Relaxed surfaces of CdSnGeAsP (P1)

Miller indices refer to the conventional cell with roughly a = 3.9 Å, b = 5.1 Å, c = 6.6 Å, alpha = 112.5°, beta = 90.3°, gamma = 91.3°. A slab's termination, or an adsorbate's site, needn't be the most stable one. Unless it was free, the lattice is the bulk crystal's, which may come from another functional.

A (001) slab (4 As, 4 Cd, 4 Ge, 4 P and 4 Sn atoms), relaxed in RPBE with the first 10 atoms held:
20
Lattice="3.9881 0 0 -0.2525 10.3906 0 0 0 26.8356" pbc="T T F"
P 2.993 0.822 11.636
P 2.867 6.017 11.636
Ge 0.855 4.522 11.669
Ge 0.728 9.717 11.669
Cd 3.834 2.581 13.418
Cd 3.708 7.777 13.418
Sn 2.821 4.439 15.445
Sn 2.695 9.635 15.445
As 0.942 1.052 15.515
As 0.815 6.248 15.515
Cd 2.836 10.029 8.153
Sn 2.837 6.601 9.046
As 0.939 3.889 9.201
Sn 2.935 2.143 9.349
As 0.83 8.578 9.327
Ge 0.897 2.19 17.794
P 2.879 3.608 17.946
P 2.687 8.504 17.869
Ge 0.701 6.831 18.001
Cd 0.664 10.115 18.715

A (001) slab with N added as an adsorbate (8 As, 8 Cd, 8 Ge, 1 N, 8 P and 8 Sn atoms), relaxed in RPBE with the first 30 atoms held:
41
Lattice="7.9761 0 0 -0.2525 10.3906 0 0 0 26.8356" pbc="T T F"
Cd 2.836 10.029 6.903
Cd 6.824 10.029 6.903
Sn 2.837 6.601 7.796
Sn 6.825 6.601 7.796
As 0.939 3.889 7.951
As 4.927 3.889 7.951
Sn 2.935 2.143 8.099
Sn 6.923 2.143 8.099
As 0.83 8.578 8.077
As 4.818 8.578 8.077
P 2.993 0.822 10.386
P 6.981 0.822 10.386
Ge 0.855 4.522 10.419
Ge 4.843 4.522 10.419
P 2.867 6.017 10.386
P 6.855 6.017 10.386
Ge 0.728 9.717 10.419
Ge 4.716 9.717 10.419
Cd 3.834 2.581 12.168
Cd 7.823 2.581 12.168
Cd 3.708 7.777 12.168
Cd 7.696 7.777 12.168
Sn 2.821 4.439 14.195
Sn 6.809 4.439 14.195
Sn 2.695 9.635 14.195
Sn 6.683 9.635 14.195
As 0.942 1.052 14.265
As 4.93 1.052 14.265
As 0.815 6.248 14.265
As 4.803 6.248 14.265
Ge 0.861 2.238 16.552
Ge 4.912 2.251 16.552
P 2.679 8.26 16.606
P 2.877 3.631 16.679
P 6.865 3.702 16.68
Ge 0.593 6.843 16.727
Ge 4.796 6.843 16.729
P 6.674 8.64 16.666
Cd 0.673 10.296 17.791
Cd 4.682 10.314 17.789
N 2.689 9.323 17.864

A (001) slab with N added as an adsorbate (8 As, 8 Cd, 8 Ge, 1 N, 8 P and 8 Sn atoms), relaxed in RPBE with the first 30 atoms held:
41
Lattice="7.9761 0 0 -0.2525 10.3906 0 0 0 26.8356" pbc="T T F"
Cd 2.836 10.029 6.903
Cd 6.824 10.029 6.903
Sn 2.837 6.601 7.796
Sn 6.825 6.601 7.796
As 0.939 3.889 7.951
As 4.927 3.889 7.951
Sn 2.935 2.143 8.099
Sn 6.923 2.143 8.099
As 0.83 8.578 8.077
As 4.818 8.578 8.077
P 2.993 0.822 10.386
P 6.981 0.822 10.386
Ge 0.855 4.522 10.419
Ge 4.843 4.522 10.419
P 2.867 6.017 10.386
P 6.855 6.017 10.386
Ge 0.728 9.717 10.419
Ge 4.716 9.717 10.419
Cd 3.834 2.581 12.168
Cd 7.823 2.581 12.168
Cd 3.708 7.777 12.168
Cd 7.696 7.777 12.168
Sn 2.821 4.439 14.195
Sn 6.809 4.439 14.195
Sn 2.695 9.635 14.195
Sn 6.683 9.635 14.195
As 0.942 1.052 14.265
As 4.93 1.052 14.265
As 0.815 6.248 14.265
As 4.803 6.248 14.265
Ge 0.924 2.202 16.561
Ge 4.854 2.28 16.552
P 2.969 8.409 16.562
P 6.881 3.622 16.692
P 2.861 3.691 16.674
Ge 4.781 6.74 16.742
P 6.368 8.599 16.686
Ge 1.063 6.83 16.875
N -0.1 8.327 17.295
Cd 1.07 10.195 17.594
Cd 4.639 10.288 17.635

A (001) slab with N added as an adsorbate (8 As, 8 Cd, 8 Ge, 1 N, 8 P and 8 Sn atoms), relaxed in RPBE with the first 30 atoms held:
41
Lattice="7.9761 0 0 -0.2525 10.3906 0 0 0 26.8356" pbc="T T F"
Cd 2.836 10.029 6.903
Cd 6.824 10.029 6.903
Sn 2.837 6.601 7.796
Sn 6.825 6.601 7.796
As 0.939 3.889 7.951
As 4.927 3.889 7.951
Sn 2.935 2.143 8.099
Sn 6.923 2.143 8.099
As 0.83 8.578 8.077
As 4.818 8.578 8.077
P 2.993 0.822 10.386
P 6.981 0.822 10.386
Ge 0.855 4.522 10.419
Ge 4.843 4.522 10.419
P 2.867 6.017 10.386
P 6.855 6.017 10.386
Ge 0.728 9.717 10.419
Ge 4.716 9.717 10.419
Cd 3.834 2.581 12.168
Cd 7.823 2.581 12.168
Cd 3.708 7.777 12.168
Cd 7.696 7.777 12.168
Sn 2.821 4.439 14.195
Sn 6.809 4.439 14.195
Sn 2.695 9.635 14.195
Sn 6.683 9.635 14.195
As 0.942 1.052 14.265
As 4.93 1.052 14.265
As 0.815 6.248 14.265
As 4.803 6.248 14.265
Ge 4.762 2.114 16.606
Ge 0.9 2.245 16.593
P 2.518 8.363 16.584
P 6.743 3.615 16.669
P 2.856 3.651 16.658
Ge 0.845 6.456 16.839
P 6.683 8.9 16.801
Ge 5.461 6.048 16.885
N 6.989 7.242 16.973
Cd 4.401 9.909 17.428
Cd 0.878 10.145 17.399

A (001) slab (8 As, 8 Cd, 8 Ge, 8 P and 8 Sn atoms), relaxed in RPBE with the first 30 atoms held:
40
Lattice="7.9761 0 0 -0.2525 10.3906 0 0 0 26.8356" pbc="T T F"
Cd 2.836 10.029 6.903
Cd 6.824 10.029 6.903
Sn 2.837 6.601 7.796
Sn 6.825 6.601 7.796
As 0.939 3.889 7.951
As 4.927 3.889 7.951
Sn 2.935 2.143 8.099
Sn 6.923 2.143 8.099
As 0.83 8.578 8.077
As 4.818 8.578 8.077
P 2.993 0.822 10.386
P 6.981 0.822 10.386
Ge 0.855 4.522 10.419
Ge 4.843 4.522 10.419
P 2.867 6.017 10.386
P 6.855 6.017 10.386
Ge 0.728 9.717 10.419
Ge 4.716 9.717 10.419
Cd 3.834 2.581 12.168
Cd 7.823 2.581 12.168
Cd 3.708 7.777 12.168
Cd 7.696 7.777 12.168
Sn 2.821 4.439 14.195
Sn 6.809 4.439 14.195
Sn 2.695 9.635 14.195
Sn 6.683 9.635 14.195
As 0.942 1.052 14.265
As 4.93 1.052 14.265
As 0.815 6.248 14.265
As 4.803 6.248 14.265
Ge 0.894 2.19 16.544
Ge 4.883 2.191 16.544
P 2.68 8.504 16.62
P 6.668 8.503 16.62
P 2.879 3.607 16.697
P 6.867 3.607 16.696
Ge 0.688 6.833 16.751
Ge 4.674 6.832 16.751
Cd 0.655 10.117 17.466
Cd 4.642 10.117 17.467

A (01-2) slab (3 As, 3 Cd, 3 Ge, 3 P and 3 Sn atoms), relaxed in RPBE with the first 9 atoms held:
15
Lattice="3.9881 0 0 0.2777 9.966 0 0 0 22.1954" pbc="T T F"
Ge 1.196 7.644 5.701
Sn 2.899 1.359 6.086
Cd 3.057 4.108 6.936
P 3.19 6.665 6.876
As 1.181 9.88 7.089
Ge 1.132 3.637 9.187
Sn 3.25 7.252 9.433
Cd 3.986 0.004 9.855
P 3.145 2.49 10.147
As 1.241 5.782 10.528
Ge 1.248 9.493 12.502
Sn 3.111 3.034 12.74
Cd 3.2 5.912 12.782
P 3.224 8.407 13.411
As 1.101 1.663 13.872

A (01-2) slab with N added as an adsorbate (6 As, 6 Cd, 6 Ge, 1 N, 6 P and 6 Sn atoms), relaxed in RPBE with the first 18 atoms held:
31
Lattice="7.9761 0 0 0.2777 9.966 0 0 0 22.1954" pbc="T T F"
Ge 1.196 7.644 5.701
Ge 5.184 7.644 5.701
Sn 2.899 1.359 6.086
Sn 6.887 1.359 6.086
Cd 3.057 4.108 6.936
Cd 7.045 4.108 6.936
P 3.19 6.665 6.876
P 7.178 6.665 6.876
As 1.181 9.88 7.089
As 5.169 9.88 7.089
Ge 1.132 3.637 9.187
Ge 5.12 3.637 9.187
Sn 3.25 7.252 9.433
Sn 7.238 7.252 9.433
Cd 3.986 0.004 9.855
Cd 7.974 0.004 9.855
P 3.145 2.49 10.147
P 7.133 2.49 10.147
As 1.254 5.793 10.494
As 5.235 5.787 10.531
Ge 0.972 9.535 12.477
Ge 5.422 9.489 12.481
Sn 3.067 2.786 12.764
Sn 7.093 3.057 12.752
Cd 7.033 5.971 12.829
Cd 2.473 5.465 13.118
N 4.151 8.298 13.241
P 2.611 8.023 13.315
P 7.206 8.41 13.62
As 1.013 1.575 13.941
As 5.129 1.637 13.924

A (01-2) slab with N added as an adsorbate (6 As, 6 Cd, 6 Ge, 1 N, 6 P and 6 Sn atoms), relaxed in RPBE with the first 18 atoms held:
31
Lattice="7.9761 0 0 0.2777 9.966 0 0 0 22.1954" pbc="T T F"
As 1.101 1.672 5.824
As 5.089 1.672 5.824
P 3.225 8.415 6.284
P 7.213 8.415 6.284
Cd 3.2 5.921 6.917
Cd 7.188 5.921 6.917
Sn 3.111 3.043 6.957
Sn 7.099 3.043 6.957
Ge 1.248 9.501 7.193
Ge 5.237 9.501 7.193
As 1.244 5.797 9.187
As 5.233 5.797 9.187
P 3.145 2.49 9.549
P 7.133 2.49 9.549
Cd 3.986 0.004 9.84
Cd 7.974 0.004 9.84
Sn 3.25 7.252 10.262
Sn 7.238 7.252 10.262
Ge 5.121 3.603 10.4
Ge 1.146 3.638 10.459
As 4.828 0.078 12.56
As 1.078 9.911 12.636
Cd 5.365 4.52 12.889
P 6.987 6.523 12.874
P 3.544 6.676 12.883
Cd 1.755 4.558 12.962
Sn 2.752 1.652 13.221
Sn 6.83 1.716 13.184
N 0.494 6.324 13.588
Ge 5.323 7.887 14.073
Ge 1.688 7.667 14.239

A (01-2) slab with N added as an adsorbate (6 As, 6 Cd, 6 Ge, 1 N, 6 P and 6 Sn atoms), relaxed in RPBE with the first 18 atoms held:
31
Lattice="7.9761 0 0 0.2777 9.966 0 0 0 22.1954" pbc="T T F"
Ge 1.196 7.644 5.701
Ge 5.184 7.644 5.701
Sn 2.899 1.359 6.086
Sn 6.887 1.359 6.086
Cd 3.057 4.108 6.936
Cd 7.045 4.108 6.936
P 3.19 6.665 6.876
P 7.178 6.665 6.876
As 1.181 9.88 7.089
As 5.169 9.88 7.089
Ge 1.132 3.637 9.187
Ge 5.12 3.637 9.187
Sn 3.25 7.252 9.433
Sn 7.238 7.252 9.433
Cd 3.986 0.004 9.855
Cd 7.974 0.004 9.855
P 3.145 2.49 10.147
P 7.133 2.49 10.147
As 1.26 5.797 10.543
As 5.229 5.789 10.526
Ge 1.062 9.522 12.465
Ge 5.452 9.655 12.493
Sn 3.061 2.757 12.748
Sn 7.128 3.123 12.73
Cd 7.063 6.006 12.814
Cd 2.769 5.405 13.225
P 3.278 8.684 13.318
P 7.209 8.427 13.611
As 1.002 1.59 13.925
As 5.176 1.735 13.943
N 3.476 7.258 13.897

A (01-2) slab (6 As, 6 Cd, 6 Ge, 6 P and 6 Sn atoms), relaxed in RPBE with the first 18 atoms held:
30
Lattice="7.9761 0 0 0.2777 9.966 0 0 0 22.1954" pbc="T T F"
Ge 1.196 7.644 5.701
Ge 5.184 7.644 5.701
Sn 2.899 1.359 6.086
Sn 6.887 1.359 6.086
Cd 3.057 4.108 6.936
Cd 7.045 4.108 6.936
P 3.19 6.665 6.876
P 7.178 6.665 6.876
As 1.181 9.88 7.089
As 5.169 9.88 7.089
Ge 1.132 3.637 9.187
Ge 5.12 3.637 9.187
Sn 3.25 7.252 9.433
Sn 7.238 7.252 9.433
Cd 3.986 0.004 9.855
Cd 7.974 0.004 9.855
P 3.145 2.49 10.147
P 7.133 2.49 10.147
As 1.238 5.78 10.529
As 5.225 5.779 10.531
Ge 1.244 9.484 12.509
Ge 5.233 9.483 12.505
Sn 3.111 3.029 12.74
Sn 7.099 3.032 12.739
Cd 3.194 5.907 12.786
Cd 7.186 5.91 12.786
P 3.22 8.4 13.42
P 7.207 8.403 13.422
As 1.101 1.659 13.872
As 5.09 1.659 13.869
